Relaxed structures from a DFT study of these cases:
- Ti on Ga's site with added H near the interface of amorphous Al2O3 on amorphous InGaZnO4
- Ti on Ga's site near the interface of amorphous Al2O3 on amorphous InGaZnO4

They can include metastable forms and reference structures, such as a clean host or a free molecule. Learned potentials proposed many of the starting structures, and made any amorphous part.

A periodic cell (Al52Ga19HIn20O158TiZn20, charge +2), relaxed in r2SCAN:
271
Lattice="11 0 0 0 11 0 0 0 25.6374" pbc="T T T"
O 7.577 9.479 0.234
O 0.276 9.914 0.249
Ga 8.3 3.74 0.315
In 2.579 3.942 0.498
Zn 6.946 0.253 0.662
Zn 3.551 0.534 0.661
O 5.72 7.178 0.668
Ga 5.701 5.294 1.083
O 8.988 5.305 1.114
In 3.588 7.501 1.055
O 1.397 7.713 1.141
In 9.413 9.076 1.057
O 5.864 3.219 1.191
In 10.96 6.134 1.164
O 3.847 5.376 1.334
O 3.103 2.192 1.641
O 9.072 2.639 1.619
Zn 10.974 2.887 1.627
O 3.355 9.806 1.582
O 0.424 0.969 1.75
Zn 1.478 9.64 1.829
O 0.939 4.445 2.185
O 5.851 0.271 2.362
O 8.809 10.583 2.485
Ga 5.81 2.101 2.583
O 9.643 7.532 2.553
O 6.411 5.532 2.886
Zn 8.477 5.785 2.964
Ga 10.381 0.299 3.086
O 4.329 7.685 3.067
Ga 2.85 1.995 3.425
Zn 8.845 2.849 3.509
O 0.41 9.72 3.492
In 4.308 9.867 3.454
O 1.044 6.685 3.707
O 7.153 2.074 3.87
O 4.599 2.663 3.909
Zn 4.997 4.667 3.969
Ga 1.347 4.847 3.964
Ga 10.755 7.978 3.967
In 7.393 10.886 4.129
O 2.95 0.344 4.173
Zn 2.874 7.096 4.172
O 9.382 4.507 4.278
In 6.063 7.298 4.264
O 1.672 2.984 4.396
O 10.124 1.447 4.508
O 6.042 9.353 4.464
O 3.218 5.173 4.57
O 7.944 6.85 5.024
Zn 1.616 10.185 4.999
O 2.941 8.804 5.066
Ga 5.718 2.37 5.498
O 8.785 10.047 5.505
Zn 0.093 2.951 5.636
O 6.158 4.188 5.574
O 10.711 8.12 5.785
O 6.538 0.817 5.94
O 0.861 4.876 5.897
In 8.322 4.952 5.981
O 5.069 6.795 6.115
In 2.786 3.954 6.321
In 9.794 0.528 6.504
O 4.131 2.25 6.628
In 8.707 8.204 6.574
Zn 0.317 6.506 6.702
O 0.895 10.728 6.737
In 3.827 8.213 6.836
O 9.717 2.617 7.041
Zn 2.676 0.865 7.133
O 1.488 2.493 7.181
Zn 5.703 5.331 7.282
O 9.457 6.276 7.398
O 4.168 10.152 7.441
O 1.825 7.659 7.63
In 6.398 10.762 7.668
O 7.465 4.432 7.822
O 7.056 8.745 7.752
Ga 0.834 9.275 7.891
O 3.978 4.464 8.027
O 8.455 0.396 8.161
In 8.081 2.541 8.531
Ga 4.401 2.594 8.558
O 10.134 9.009 8.593
O 6.085 1.851 8.661
In 0.237 2.991 8.784
Zn 8.634 5.472 9.031
O 3.34 1.041 9.11
O 5.783 6.127 9.154
Ga 3.93 10.15 9.325
O 1.96 9.676 9.393
O 10.994 1.036 9.483
Zn 2.091 7.588 9.623
In 6.411 8.098 9.608
O 9.47 3.777 9.676
O 4.228 8.297 9.733
Ga 4.349 5.21 9.812
O 5.809 10.366 9.752
O 1.677 3.839 10.013
In 9.364 10.95 10.028
Zn 1.666 0.463 10.146
Ga 9.93 7.908 10.111
O 8.271 7.039 10.206
O 4.466 3.41 10.341
O 0.385 6.868 10.367
Zn 6.14 1.186 10.569
O 8.067 1.516 10.589
O 3.073 6.274 10.681
Ga 2.874 3.007 11.251
O 9.719 9.354 11.29
In 1.065 5.231 11.535
Ti 4.252 7.606 11.641
O 2.176 1.387 11.718
In 9.15 2.839 11.774
O 5.405 6.178 12.017
Zn 7.509 6.31 12.005
O 5.862 8.624 12.005
O 3.361 9.423 11.984
O 5.217 1.269 12.237
O 10.929 3.643 12.31
O 8.122 4.577 12.382
O 2.825 4.285 12.555
Zn 4.946 10.411 12.577
O 10.102 1.028 12.731
Ga 0.906 1.3 13.043
Ga 9.737 8.98 13.108
Zn 4.476 4.87 13.249
O 8.256 7.79 13.2
H 2.694 6.43 13.294
O 3.173 7.275 13.281
Ga 2.139 9.215 13.331
O 0.491 8.293 13.409
O 0.605 5.653 13.602
Ga 5.965 2.056 13.692
O 7.818 2.214 13.741
Ga 6.66 8.482 13.789
O 5.909 3.873 13.972
O 1.481 10.812 13.975
Al 0.083 4.032 14.107
Al 7.778 4.112 14.052
O 6.252 10.245 14.114
O 1.006 2.538 14.333
O 9.474 9.948 14.617
Al 0.571 7.003 14.662
In 9.319 1.072 14.795
O 9.435 3.852 14.842
O 7.456 5.639 15.005
O 3.097 9.197 14.999
O 5.685 7.657 15.217
O 4.123 5.741 15.262
O 5.338 1.496 15.376
Al 3.672 7.538 15.404
O 1.987 6.806 15.644
O 10.17 7.256 15.651
Al 1.99 10.447 15.7
Al 6.19 10.976 15.722
O 3.082 3.434 15.828
Al 5.818 5.71 15.793
O 0.677 4.312 16.024
Al 1.42 2.546 16.077
Al 2.458 5.076 16.051
Al 8.59 6.527 16.09
Al 9.816 9.01 16.114
O 7.84 0.33 16.24
O 2.279 1.033 16.309
O 8.153 8.296 16.347
O 10.533 1.904 16.445
Al 4.592 2.789 16.419
O 0.482 9.669 16.36
Al 9.794 3.589 16.666
O 5.741 4.137 16.746
O 5.499 9.777 16.802
Al 6.498 8.257 16.945
O 8.06 2.82 17.237
O 8.903 5.154 17.189
O 6.653 6.427 17.334
O 3.936 7.686 17.297
Al 7.264 4.33 17.627
O 2.725 10.159 17.626
Al 7.902 1.17 17.796
O 2.502 5.253 17.822
O 4.304 1.968 17.935
Al 4.187 9.33 17.886
O 1.536 2.616 18.046
Al 2.637 1.091 18.146
Al 0.977 9.603 18.077
Al 2.721 6.893 18.367
O 10.314 3.534 18.483
O 10.165 9.119 18.515
O 6.48 0.544 18.644
Al 1.154 4.336 18.642
O 1.366 7.973 18.564
Al 10.891 1.815 18.654
O 6.719 8.517 18.719
O 0.891 0.23 18.815
O 9.334 0.834 18.761
O 0.109 5.771 18.873
Al 9.449 5.067 19.209
Al 7.191 6.801 19.151
O 7.452 4.768 19.326
O 8.932 6.859 19.31
Al 10.684 7.457 19.27
Al 5.121 1.532 19.479
O 4.536 9.359 19.648
Al 9.471 10.314 19.654
Al 6.375 9.984 19.811
O 3.34 0.895 19.874
O 3.456 6.75 19.958
O 1.877 4.264 20.34
O 0.454 1.934 20.44
O 5.943 6.404 20.355
O 5.995 2.817 20.458
O 7.99 10.188 20.515
Al 0.976 0.214 20.717
Al 6.149 4.638 20.8
Al 4.843 7.775 20.762
O 2.067 9.773 20.847
O 5.564 0.369 20.883
O 9.766 4.729 20.935
O 0.102 7.494 20.996
Al 3.754 10.492 20.96
Al 2.948 5.487 21.077
O 10.45 10.372 21.071
Al 1.299 3.016 21.479
O 6.197 8.797 21.463
O 4.377 4.584 21.645
Al 6.603 1.673 21.827
Al 0.051 5.8 21.813
Al 1.659 8.188 21.778
O 3.61 8.254 22.017
Al 7.593 9.625 22.146
O 1.817 6.295 22.163
O 8.272 2.351 22.252
O 7.19 4.865 22.307
Al 8.877 4.207 22.392
O 0.996 0.487 22.529
O 2.692 2.471 22.502
O 0.427 3.986 22.636
O 3.866 10.946 22.766
Al 4.145 3.379 22.926
Al 10.607 10.251 22.869
O 6.987 0.111 23.013
O 9.063 9.085 22.993
O 5.614 2.409 23.134
O 9.784 5.947 23.092
Al 2.465 0.868 23.309
O 0.765 8.87 23.278
O 5.029 6.445 23.616
Al 4.147 7.914 23.64
Al 6.583 5.762 23.72
Al 5.35 10.834 23.747
Al 9.28 7.469 23.767
Al 8.712 1.73 23.872
O 10.002 0.534 24.191
O 9.316 3.548 24.215
O 7.584 7.168 24.202
Al 0.103 3.94 24.334
O 5.361 9.128 24.262
O 4.065 3.479 24.697
O 2.826 8.049 24.767
O 2.143 0.534 24.967
Al 5.72 2.651 25.027
Al 1.044 8.397 25.013
O 6.697 4.605 25.108
O 5.205 0.815 25.238
O 7.509 1.955 25.183
O 1.006 5.149 25.221
O 10.271 7.66 25.237
Al 6.562 8.222 25.208
O 0.585 2.579 25.349
Al 0.44 0.744 25.504

A periodic cell (Al52Ga19HIn20O158TiZn20, charge +2), relaxed in r2SCAN:
271
Lattice="11 0 0 0 11 0 0 0 25.6374" pbc="T T T"
O 7.572 9.478 0.234
Ga 8.301 3.743 0.308
O 0.274 9.914 0.253
In 2.582 3.942 0.5
Zn 6.94 0.249 0.671
Zn 3.549 0.523 0.67
O 5.705 7.188 0.672
Ga 5.7 5.301 1.076
O 8.98 5.311 1.103
In 3.58 7.505 1.086
O 1.391 7.712 1.144
In 9.407 9.08 1.054
O 5.855 3.224 1.181
In 10.95 6.137 1.153
O 3.846 5.375 1.347
O 3.099 2.185 1.649
O 9.081 2.645 1.608
Zn 10.982 2.892 1.628
O 3.34 9.819 1.629
O 0.424 0.972 1.752
Zn 1.463 9.633 1.839
O 0.931 4.463 2.183
O 5.834 0.272 2.37
O 9.632 7.535 2.549
O 8.797 10.593 2.477
Ga 5.785 2.105 2.568
O 6.405 5.553 2.876
Zn 8.458 5.799 2.95
Ga 10.368 0.307 3.081
O 4.304 7.696 3.104
Ga 2.841 2 3.434
Zn 8.831 2.874 3.491
O 0.392 9.724 3.497
In 4.281 9.876 3.51
O 1.046 6.715 3.727
O 7.141 2.095 3.841
O 4.589 2.683 3.896
Zn 4.983 4.687 3.942
Ga 1.338 4.875 3.958
Ga 10.727 7.98 3.974
In 7.376 10.902 4.119
O 2.932 0.37 4.245
O 9.371 4.527 4.266
Zn 2.867 7.122 4.257
In 6.043 7.311 4.293
O 1.662 3.008 4.383
O 10.106 1.465 4.495
O 6.03 9.372 4.493
O 3.213 5.194 4.576
O 7.931 6.874 5.031
Zn 1.587 10.159 5.013
O 2.948 8.816 5.15
Ga 5.743 2.412 5.467
O 6.169 4.227 5.543
O 8.756 10.056 5.499
Zn 0.081 2.966 5.613
O 10.673 8.134 5.788
O 6.575 0.873 5.937
O 0.839 4.891 5.893
In 8.308 4.965 5.973
O 5.082 6.83 6.161
In 2.768 3.985 6.309
In 9.762 0.554 6.478
O 4.143 2.32 6.59
In 8.673 8.223 6.585
Zn 0.293 6.519 6.714
O 0.837 10.746 6.724
Zn 2.716 0.879 6.989
O 9.686 2.662 7.016
In 3.853 8.256 6.951
O 1.483 2.504 7.164
Zn 5.707 5.369 7.29
O 4.158 10.346 7.303
O 9.423 6.285 7.397
O 1.744 7.647 7.624
In 6.362 10.782 7.643
O 7.413 4.455 7.821
O 7.048 8.779 7.815
Ga 0.801 9.263 7.848
O 3.993 4.503 8.011
O 8.418 0.416 8.128
Ga 4.376 2.586 8.512
In 8.062 2.555 8.523
O 6.061 1.841 8.642
O 10.109 9.04 8.599
In 0.198 3.072 8.736
Zn 8.576 5.5 9.03
O 3.281 1.097 9.071
O 4.141 8.296 9.128
Ga 3.859 10.202 9.191
O 1.917 9.736 9.346
O 5.833 6.084 9.382
O 10.871 1.152 9.495
Zn 2.191 7.616 9.606
In 6.296 8.113 9.634
O 9.426 3.806 9.667
Ga 4.321 5.149 9.779
O 5.681 10.354 9.814
Zn 1.564 0.552 9.969
O 1.658 3.876 9.992
In 9.326 10.912 9.966
Ga 10.002 7.917 10.108
O 8.339 7.059 10.225
O 4.428 3.358 10.314
O 0.474 6.898 10.385
Zn 6.095 1.239 10.541
O 8.037 1.488 10.569
O 3.171 6.287 10.707
Ga 2.823 2.967 11.2
O 9.776 9.374 11.28
In 1.069 5.236 11.578
O 2.137 1.318 11.659
In 9.159 2.764 11.761
Ti 4.398 7.142 11.945
O 3.277 9.922 11.934
H 2.944 10.86 11.89
Zn 7.974 6.291 12.035
O 5.834 8.441 11.955
O 5.227 1.207 12.229
O 10.945 3.559 12.288
O 8.125 4.5 12.405
O 5.417 5.868 12.419
Zn 5.191 10.294 12.402
O 2.747 4.192 12.546
O 10.091 0.956 12.746
Ga 0.887 1.259 13.037
Ga 9.848 9.063 13.103
O 8.356 7.816 13.194
O 3.37 7.53 13.359
O 0.572 8.297 13.383
Ga 2.267 9.182 13.378
Zn 4.253 4.625 13.568
O 0.4 5.635 13.56
Ga 5.97 1.967 13.694
O 7.817 2.149 13.713
Ga 6.728 8.381 13.82
O 1.503 10.786 13.969
O 5.883 3.756 14.069
Al 0.048 3.983 14.097
Al 7.739 4.042 14.072
O 6.32 10.155 14.071
O 0.98 2.49 14.337
Al 0.583 6.98 14.604
O 9.512 9.938 14.647
In 9.328 1.061 14.816
O 9.411 3.76 14.857
O 7.476 5.605 15.002
O 3.129 9.24 15.093
O 5.731 7.612 15.231
O 4.136 5.722 15.302
Al 3.671 7.529 15.335
O 5.327 1.409 15.374
O 1.994 6.77 15.577
O 10.209 7.244 15.644
Al 1.982 10.459 15.707
Al 6.207 10.904 15.688
O 3.107 3.428 15.778
Al 5.839 5.702 15.813
O 0.687 4.292 15.99
Al 1.423 2.536 16.076
Al 2.45 5.069 16.056
Al 8.636 6.495 16.071
Al 9.847 8.982 16.136
O 7.839 0.308 16.234
O 2.292 1.036 16.317
O 8.176 8.256 16.339
Al 4.615 2.754 16.4
O 0.499 9.67 16.38
O 10.547 1.881 16.481
Al 9.78 3.553 16.684
O 5.749 4.115 16.759
O 5.53 9.733 16.797
Al 6.526 8.221 16.962
O 8.059 2.799 17.249
O 8.914 5.133 17.187
O 3.931 7.666 17.278
O 6.659 6.396 17.358
Al 7.268 4.317 17.64
O 2.741 10.172 17.668
Al 7.893 1.144 17.795
O 2.495 5.242 17.819
O 4.311 1.965 17.932
Al 4.193 9.308 17.863
O 1.548 2.615 18.044
Al 1 9.595 18.092
Al 2.65 1.085 18.153
Al 2.736 6.881 18.365
O 10.318 3.52 18.491
O 10.172 9.101 18.512
O 6.475 0.523 18.645
Al 10.891 1.798 18.642
O 1.376 7.957 18.564
Al 1.161 4.321 18.659
O 6.746 8.498 18.728
O 0.888 0.223 18.821
O 9.329 0.815 18.758
O 0.117 5.755 18.883
Al 9.459 5.051 19.221
Al 7.205 6.782 19.166
O 7.468 4.752 19.339
O 8.945 6.841 19.317
Al 10.695 7.443 19.273
Al 5.125 1.522 19.479
O 4.548 9.342 19.638
Al 9.474 10.298 19.652
Al 6.378 9.968 19.81
O 3.347 0.898 19.881
O 3.465 6.735 19.959
O 1.888 4.253 20.348
O 0.456 1.929 20.438
O 5.95 6.391 20.363
O 5.998 2.806 20.459
O 7.994 10.178 20.517
Al 0.975 0.21 20.718
Al 6.152 4.625 20.807
Al 4.847 7.766 20.763
O 2.071 9.768 20.844
O 5.568 0.356 20.884
O 9.774 4.716 20.946
O 0.109 7.486 20.999
Al 3.76 10.483 20.954
Al 2.954 5.479 21.084
O 10.454 10.361 21.071
Al 1.302 3.006 21.482
O 6.201 8.787 21.466
O 4.382 4.575 21.651
Al 6.604 1.662 21.828
Al 0.056 5.793 21.822
Al 1.664 8.183 21.779
O 3.611 8.246 22.018
Al 7.594 9.619 22.148
O 1.823 6.29 22.168
O 8.271 2.343 22.255
O 7.192 4.857 22.311
Al 8.877 4.196 22.397
O 0.995 0.481 22.53
O 2.693 2.46 22.506
O 0.438 3.982 22.64
O 3.867 10.937 22.764
Al 4.145 3.368 22.928
Al 10.609 10.245 22.869
O 6.99 0.106 23.016
O 9.065 9.081 22.995
O 5.612 2.397 23.136
O 9.787 5.943 23.098
Al 2.466 0.856 23.31
O 0.771 8.867 23.281
O 5.028 6.444 23.619
Al 4.145 7.913 23.647
Al 6.583 5.762 23.717
Al 5.35 10.832 23.747
Al 9.279 7.465 23.769
Al 8.709 1.72 23.874
O 10.004 0.53 24.193
O 9.32 3.541 24.214
O 7.582 7.168 24.205
Al 0.107 3.934 24.335
O 5.36 9.128 24.26
O 4.064 3.476 24.697
O 2.832 8.055 24.784
O 2.145 0.523 24.969
Al 5.717 2.645 25.026
Al 1.047 8.399 25.017
O 6.698 4.61 25.107
O 5.201 0.809 25.242
O 7.505 1.954 25.184
O 1.007 5.147 25.22
O 10.271 7.663 25.236
Al 6.556 8.222 25.209
O 0.594 2.576 25.351
Al 0.442 0.743 25.506

A periodic cell (Al52Ga19HIn20O158TiZn20, charge +2), relaxed in r2SCAN:
271
Lattice="11 0 0 0 11 0 0 0 25.6374" pbc="T T T"
O 7.568 9.483 0.227
O 0.266 9.914 0.24
Ga 8.295 3.748 0.305
In 2.575 3.948 0.501
Zn 6.938 0.254 0.674
Zn 3.538 0.536 0.669
O 5.696 7.19 0.654
In 9.404 9.085 1.047
Ga 5.694 5.307 1.067
O 8.974 5.318 1.095
In 3.574 7.515 1.084
O 1.386 7.718 1.137
O 5.847 3.231 1.174
In 10.948 6.138 1.15
O 3.84 5.383 1.338
O 9.078 2.653 1.603
Zn 10.981 2.892 1.625
O 3.333 9.831 1.627
O 0.415 0.97 1.742
O 3.091 2.193 1.654
Zn 1.456 9.644 1.831
O 0.931 4.465 2.18
O 5.831 0.284 2.369
O 9.635 7.541 2.536
O 8.792 10.601 2.467
Ga 5.784 2.118 2.566
O 6.405 5.566 2.861
Zn 8.457 5.808 2.943
Ga 10.364 0.311 3.079
O 4.309 7.711 3.092
Ga 2.844 2.014 3.444
Zn 8.843 2.885 3.491
O 0.394 9.734 3.493
In 4.269 9.89 3.512
O 1.051 6.721 3.708
O 7.146 2.113 3.83
O 4.594 2.696 3.899
Zn 4.99 4.703 3.937
Ga 1.336 4.885 3.959
Ga 10.733 7.985 3.959
In 7.372 10.92 4.111
Zn 2.872 7.128 4.244
O 2.925 0.385 4.256
O 9.39 4.542 4.255
In 6.048 7.329 4.277
O 1.663 3.025 4.388
O 10.113 1.479 4.486
O 6.023 9.392 4.494
O 3.219 5.205 4.566
O 7.94 6.884 5.005
Zn 1.576 10.166 5.027
O 2.94 8.823 5.133
Ga 5.761 2.443 5.468
O 6.192 4.257 5.526
O 8.759 10.073 5.479
Zn 0.108 2.978 5.631
O 10.673 8.144 5.768
O 6.614 0.914 5.941
O 0.857 4.923 5.903
In 8.339 4.987 5.965
O 5.085 6.846 6.136
In 2.79 4.025 6.32
In 9.765 0.565 6.465
O 4.177 2.368 6.6
In 8.679 8.234 6.553
Zn 0.313 6.558 6.727
O 0.833 10.767 6.734
In 3.866 8.285 6.927
Zn 2.748 0.92 6.986
O 9.729 2.663 7.029
O 1.519 2.531 7.17
Zn 5.74 5.394 7.266
O 4.16 10.386 7.258
O 9.433 6.315 7.397
O 1.743 7.707 7.644
In 6.395 10.813 7.633
O 7.449 4.457 7.801
O 7.074 8.806 7.782
Ga 0.818 9.328 7.906
O 4.019 4.545 8.016
O 8.456 0.436 8.139
Ga 4.409 2.629 8.533
In 8.091 2.57 8.529
O 6.091 1.884 8.665
O 10.136 9.081 8.662
In 0.232 3.053 8.752
Zn 8.579 5.518 9.03
O 3.318 1.137 9.064
O 4.187 8.331 9.075
Ga 3.893 10.241 9.144
O 5.908 6.114 9.323
O 1.968 9.78 9.385
O 10.962 1.146 9.555
Zn 2.215 7.693 9.621
In 6.341 8.155 9.614
O 9.456 3.818 9.673
O 5.708 10.388 9.745
Ga 4.391 5.22 9.762
O 1.651 3.961 9.999
In 9.386 10.929 9.981
Zn 1.672 0.573 10.097
O 8.333 7.064 10.237
Ga 9.981 7.935 10.154
O 4.445 3.442 10.333
O 0.499 6.968 10.424
Zn 6.138 1.202 10.548
O 8.072 1.488 10.579
O 3.274 6.396 10.681
Ga 2.833 3.089 11.221
O 9.751 9.384 11.33
In 0.964 5.269 11.56
O 2.189 1.455 11.702
In 9.161 2.792 11.766
Ti 4.32 7.395 11.885
O 5.907 8.541 11.878
Zn 7.649 6.29 12.009
O 3.419 9.237 11.977
O 5.229 1.204 12.22
O 10.919 3.636 12.322
O 8.116 4.52 12.394
O 5.495 6.144 12.394
Zn 4.992 10.328 12.434
O 2.789 4.378 12.527
O 10.126 1.015 12.764
Ga 0.932 1.295 13.034
Ga 9.766 9 13.14
O 8.299 7.773 13.22
Ga 2.161 9.184 13.311
Zn 4.415 4.735 13.405
H 2.679 6.307 13.381
O 3.147 7.164 13.404
O 0.51 8.281 13.446
O 0.547 5.649 13.638
Ga 5.977 1.965 13.684
O 7.824 2.158 13.735
Ga 6.68 8.409 13.781
O 1.548 10.802 13.933
O 5.902 3.771 14.013
Al 0.071 4.008 14.127
Al 7.764 4.055 14.063
O 6.241 10.168 14.066
O 1.018 2.526 14.335
Al 0.569 6.996 14.709
O 9.495 9.927 14.67
In 9.329 1.046 14.807
O 9.427 3.795 14.858
O 7.458 5.59 15.015
O 3.099 9.15 14.994
O 5.681 7.61 15.212
O 4.121 5.691 15.324
O 5.324 1.423 15.365
Al 3.659 7.493 15.428
O 1.978 6.76 15.696
O 10.177 7.233 15.71
Al 2.009 10.421 15.675
Al 6.186 10.907 15.683
O 3.089 3.399 15.823
Al 5.827 5.679 15.814
O 0.677 4.277 16.041
Al 1.421 2.514 16.082
Al 2.454 5.035 16.093
Al 8.59 6.495 16.099
O 7.82 0.295 16.226
Al 9.821 8.986 16.187
O 2.28 1.001 16.303
O 8.14 8.263 16.336
O 0.516 9.638 16.342
Al 4.605 2.74 16.406
O 10.544 1.87 16.461
Al 9.79 3.552 16.68
O 5.749 4.092 16.754
O 5.498 9.734 16.788
Al 6.495 8.221 16.945
O 8.064 2.777 17.244
O 8.897 5.116 17.198
O 6.647 6.397 17.341
O 3.934 7.657 17.311
Al 7.265 4.284 17.638
O 2.744 10.139 17.631
Al 7.886 1.125 17.787
O 4.307 1.933 17.928
O 2.509 5.214 17.856
Al 4.199 9.301 17.893
O 1.541 2.585 18.046
Al 2.645 1.061 18.142
Al 1.001 9.581 18.056
Al 2.715 6.865 18.378
O 10.146 9.092 18.442
O 10.313 3.502 18.492
O 6.472 0.506 18.647
Al 10.887 1.779 18.638
O 1.36 7.952 18.563
O 9.327 0.794 18.742
Al 1.147 4.3 18.655
O 6.715 8.491 18.717
O 0.888 0.196 18.804
O 0.105 5.743 18.862
Al 9.445 5.043 19.206
Al 7.186 6.775 19.152
O 7.449 4.743 19.331
O 8.929 6.839 19.298
Al 10.682 7.428 19.252
Al 5.118 1.504 19.479
Al 9.468 10.276 19.631
O 4.538 9.334 19.655
Al 6.373 9.956 19.816
O 3.338 0.871 19.874
O 3.444 6.734 19.972
O 0.448 1.905 20.429
O 1.861 4.242 20.351
O 5.934 6.381 20.353
O 5.987 2.795 20.453
O 7.994 10.157 20.508
Al 0.975 0.188 20.704
Al 6.139 4.616 20.801
Al 4.838 7.752 20.775
O 2.066 9.751 20.839
O 5.563 0.346 20.886
O 9.759 4.716 20.932
O 0.1 7.475 20.978
O 10.455 10.332 21.046
Al 3.752 10.467 20.964
Al 2.936 5.464 21.085
Al 1.28 2.988 21.481
O 6.199 8.774 21.463
O 4.368 4.562 21.643
Al 6.597 1.657 21.826
Al 0.042 5.786 21.81
Al 1.655 8.171 21.772
O 3.603 8.249 22.021
Al 7.589 9.612 22.146
O 8.263 2.341 22.25
O 1.806 6.281 22.166
O 7.182 4.853 22.303
Al 8.87 4.194 22.391
O 0.987 0.467 22.516
O 2.677 2.454 22.503
O 0.411 3.968 22.632
O 3.859 10.936 22.765
Al 4.132 3.359 22.925
Al 10.601 10.235 22.856
O 6.984 0.101 23.011
O 9.062 9.077 22.988
O 5.601 2.389 23.131
O 9.775 5.94 23.086
Al 2.453 0.849 23.306
O 0.762 8.856 23.27
O 5.022 6.444 23.595
Al 4.141 7.914 23.647
Al 6.576 5.763 23.708
Al 5.344 10.836 23.748
Al 9.274 7.462 23.765
Al 8.702 1.721 23.872
O 9.997 0.529 24.18
O 9.308 3.542 24.21
O 7.575 7.17 24.195
Al 0.096 3.933 24.331
O 5.357 9.129 24.254
O 4.054 3.474 24.692
O 2.826 8.058 24.78
O 2.135 0.525 24.965
Al 5.71 2.646 25.023
Al 1.04 8.398 25.01
O 6.69 4.612 25.098
O 5.193 0.811 25.242
O 7.498 1.953 25.181
O 0.999 5.146 25.212
O 10.266 7.661 25.229
Al 6.554 8.226 25.203
O 0.583 2.575 25.344
Al 0.431 0.743 25.499
